Relaxed crystal structures

Th2Ag (I4/mmm), relaxed in r2SCAN:
{"group": "I4/mmm", "cell": {"a": 3.647, "c": 13.047}, "sites": [["Th", "4e", 0, 0, 0.3472], ["Ag", "2a", 0, 0, 0]]}

YTh2 (I4/mmm), relaxed in r2SCAN:
{"group": "I4/mmm", "cell": {"a": 3.561, "c": 15.418}, "sites": [["Y", "2a", 0, 0, 0], ["Th", "4e", 0, 0, 0.3309]]}

AcTh2 (I4/mmm), relaxed in PBEsol:
{"group": "I4/mmm", "cell": {"a": 3.6, "c": 15.474}, "sites": [["Ac", "2a", 0, 0, 0], ["Th", "4e", 0, 0, 0.3269]]}
